Relaxed structures: Pnma BaCO3(100) on R-3 ZnTiO3(0001)

1 cell of BaCO3(100) on 2 of ZnTiO3(0001), with [010] along [1-210]; the film is strained by −1.6% and −4.8% in the plane and +4.9% along its normal. The learned potential PET-MAD placed the film on the substrate, for up to three pairs of terminations. DFT then relaxed up to 6 Å on each side of the interface, with the rest of the substrate held and the rest of the film rigid, and the same atoms of each slab alone.

The interface (12 Ba, 12 C, 84 O, 16 Ti and 16 Zn atoms), relaxed in r2SCAN+rVV10:
140
Lattice="5.0694 0 0 0 8.7805 0 0 0 50.4" pbc="T T F"
Zn 5.066 -0.001 6.871
Zn 2.531 4.39 6.871
O 3.213 0.046 7.103
O 0.966 1.579 7.104
O 3.417 2.761 7.104
O 0.679 4.436 7.103
O 3.501 5.969 7.104
O 0.883 7.151 7.104
Ti 5.067 2.925 7.929
Ti 2.532 7.315 7.929
Ti 2.533 1.462 8.415
Ti 5.067 5.852 8.415
O 4.207 1.6 9.282
O 1.575 2.839 9.285
O 4.353 4.333 9.284
O 1.672 5.991 9.282
O 4.109 7.23 9.285
O 1.819 8.723 9.284
Zn 2.534 4.388 10.145
Zn 5.069 8.778 10.145
Zn 0 2.926 10.863
Zn 2.534 7.316 10.863
O 3.517 0.088 11.705
O 0.852 1.301 11.705
O 3.235 3.002 11.705
O 0.982 4.478 11.705
O 3.387 5.691 11.705
O 0.7 7.392 11.705
Ti 2.535 1.463 12.52
Ti 0 5.854 12.52
Ti 0 0 13.081
Ti 2.535 4.39 13.081
O 1.682 0.163 13.896
O 4.087 1.375 13.896
O 1.834 2.852 13.896
O 4.217 4.553 13.896
O 1.552 5.766 13.896
O 4.369 7.242 13.896
Zn 0 2.927 14.729
Zn 2.535 7.317 14.729
Zn 2.535 1.463 15.48
Zn 0 5.854 15.48
O 0.7 1.538 16.312
O 3.517 3.015 16.312
O 0.852 4.227 16.312
O 3.235 5.929 16.312
O 0.982 7.405 16.312
O 3.387 8.618 16.312
Ti 0 0 17.128
Ti 2.535 4.39 17.128
Ti 0 2.927 17.689
Ti 2.535 7.317 17.689
O 4.369 1.389 18.504
O 1.682 3.09 18.504
O 4.087 4.302 18.504
O 1.834 5.779 18.504
O 4.217 7.48 18.504
O 1.552 8.693 18.504
Zn 2.535 1.476 19.258
Zn 5.068 5.837 19.394
Zn 2.526 4.438 20.1
Zn 0.003 8.733 20.074
O 0.945 1.546 20.814
O 3.388 2.791 20.828
O 3.239 0.001 20.895
O 0.696 4.515 20.958
O 0.88 7.156 21.009
O 3.522 5.945 21.054
Ti 0.01 2.92 21.704
Ti 2.522 7.331 21.859
Ti 2.542 1.449 22.115
Ti 5.059 5.883 22.423
O 1.541 2.781 22.91
O 4.17 1.683 22.956
O 1.857 8.74 23.064
O 4.38 4.367 23.227
O 1.683 5.972 23.274
O 4.197 7.305 23.282
Zn 2.504 4.251 23.605
Zn 0.035 0.231 23.723
O 1.105 1.174 25.326
C 2.25 1.776 25.347
O 3.33 1.125 25.447
O 2.281 3.094 25.383
Ba 2.358 7.457 25.709
Ba 4.811 3.247 26.215
O 4.882 7.492 26.791
C 4.872 6.229 27.047
O 0.909 5.579 27.135
O 3.747 5.606 27.154
O 2.313 0.307 28.214
C 2.311 1.592 28.244
O 1.198 2.244 28.262
O 3.421 2.247 28.308
Ba 4.848 0.155 29.285
Ba 2.308 4.584 29.294
O 4.842 4.711 30.367
C 4.843 6.003 30.424
O 0.898 6.629 30.429
O 3.721 6.632 30.424
O 1.186 1.08 31.457
O 3.431 1.079 31.455
C 2.31 1.709 31.462
O 2.31 2.99 31.532
Ba 4.843 3.149 32.618
Ba 2.31 7.542 32.559
O 0.897 5.471 33.718
O 3.722 5.47 33.721
C 4.845 6.1 33.717
O 4.844 7.381 33.653
O 2.308 0.332 34.806
C 2.31 1.615 34.755
O 1.187 2.244 34.755
O 3.433 2.242 34.756
Ba 4.844 0.17 35.905
Ba 2.307 4.558 35.851
O 4.842 4.72 36.946
C 4.843 6.003 37.002
O 0.898 6.629 37.007
O 3.721 6.632 37.002
O 1.186 1.08 38.035
O 3.431 1.079 38.034
C 2.31 1.709 38.041
O 2.31 2.99 38.111
Ba 2.309 7.537 39.132
Ba 4.844 3.152 39.224
O 4.846 7.403 40.237
O 0.889 5.471 40.273
O 3.733 5.472 40.286
C 4.846 6.107 40.287
O 2.301 0.36 41.38
C 2.303 1.655 41.388
O 1.19 2.29 41.432
O 3.418 2.286 41.414
Ba 4.836 0.123 42.417
Ba 2.31 4.693 42.521
O 0.885 6.73 43.41
O 3.734 6.729 43.448
O 4.848 4.789 43.51
C 4.845 6.081 43.485

The strained slab of Pnma BaCO3(100) alone (12 Ba, 12 C and 36 O atoms), relaxed in r2SCAN+rVV10:
60
Lattice="5.0694 0 0 0 8.7805 0 0 0 32" pbc="T T F"
O 2.311 2.94 6.74
O 1.195 0.999 6.794
O 3.419 0.996 6.832
C 2.308 1.648 6.763
Ba 4.845 3.025 7.726
Ba 2.297 7.599 7.802
O 0.88 5.44 8.836
O 3.718 5.437 8.816
O 4.832 7.369 8.843
C 4.833 6.072 8.853
C 2.308 1.605 9.943
O 2.308 0.308 9.984
O 1.194 2.241 9.95
O 3.422 2.241 9.958
Ba 2.307 4.565 11.006
Ba 4.843 0.184 11.093
O 4.841 4.718 12.125
C 4.842 6.011 12.186
O 0.897 6.637 12.191
O 3.72 6.64 12.186
O 1.185 1.088 13.219
O 3.43 1.087 13.217
C 2.309 1.717 13.224
O 2.309 2.998 13.294
Ba 2.309 7.549 14.321
Ba 4.842 3.158 14.38
O 4.843 7.389 15.415
O 0.896 5.479 15.48
O 3.72 5.478 15.483
C 4.844 6.108 15.479
C 2.309 1.623 16.517
O 1.186 2.252 16.517
O 3.432 2.25 16.518
O 2.307 0.34 16.567
Ba 2.306 4.566 17.613
Ba 4.843 0.178 17.667
O 4.841 4.728 18.708
C 4.842 6.011 18.764
O 0.897 6.637 18.769
O 3.72 6.64 18.764
O 1.185 1.088 19.797
O 3.43 1.087 19.796
C 2.309 1.717 19.803
O 2.309 2.998 19.872
Ba 2.308 7.545 20.894
Ba 4.843 3.16 20.986
O 0.888 5.479 22.035
O 3.731 5.48 22.047
C 4.845 6.115 22.049
O 4.845 7.411 21.999
O 2.3 0.368 23.142
C 2.302 1.663 23.15
O 1.189 2.298 23.194
O 3.417 2.294 23.176
Ba 4.835 0.131 24.179
Ba 2.309 4.701 24.283
C 4.844 6.089 25.247
O 0.884 6.738 25.172
O 3.733 6.737 25.21
O 4.847 4.797 25.272
